Relaxed point defects in LiBC (P-6m2)

Each is one defect in a periodic cell, named by the atoms that it adds and removes. Nearby atoms may have rearranged, and its site needn't be the most stable one. Unless it was free, the lattice is the bulk crystal's, which may come from another functional.

One interstitial H atom (B8C8HLi8), relaxed in r2SCAN with the lattice free:
25
Lattice="2.7549 4.7716 0 2.7549 -4.7716 0 0 0 -7.0385" pbc="T T T"
B 2.716 -3.115 -5.349
C 2.748 -1.551 -5.344
B 1.377 -0.797 -5.349
B 4.132 -0.752 -5.334
C 4.132 0.846 -5.344
B 2.794 1.656 -5.349
C 2.761 3.221 -5.344
C 1.377 0.839 -5.23
H 1.377 0.839 -4.108
Li 1.377 -2.342 -3.539
Li 4.132 -2.243 -3.465
Li 2.84 -0.006 -3.465
Li 5.424 -0.006 -3.465
B 2.751 -3.135 -1.791
C 2.753 -1.548 -1.795
B 1.377 -0.756 -1.791
B 4.132 -0.752 -1.777
C 1.377 0.839 -1.784
C 4.132 0.841 -1.795
B 2.759 1.636 -1.791
C 2.756 3.223 -1.795
Li 1.377 -2.342 -0.09
Li 4.132 -2.308 -0.082
Li 2.785 0.026 -0.082
Li 5.479 0.026 -0.082
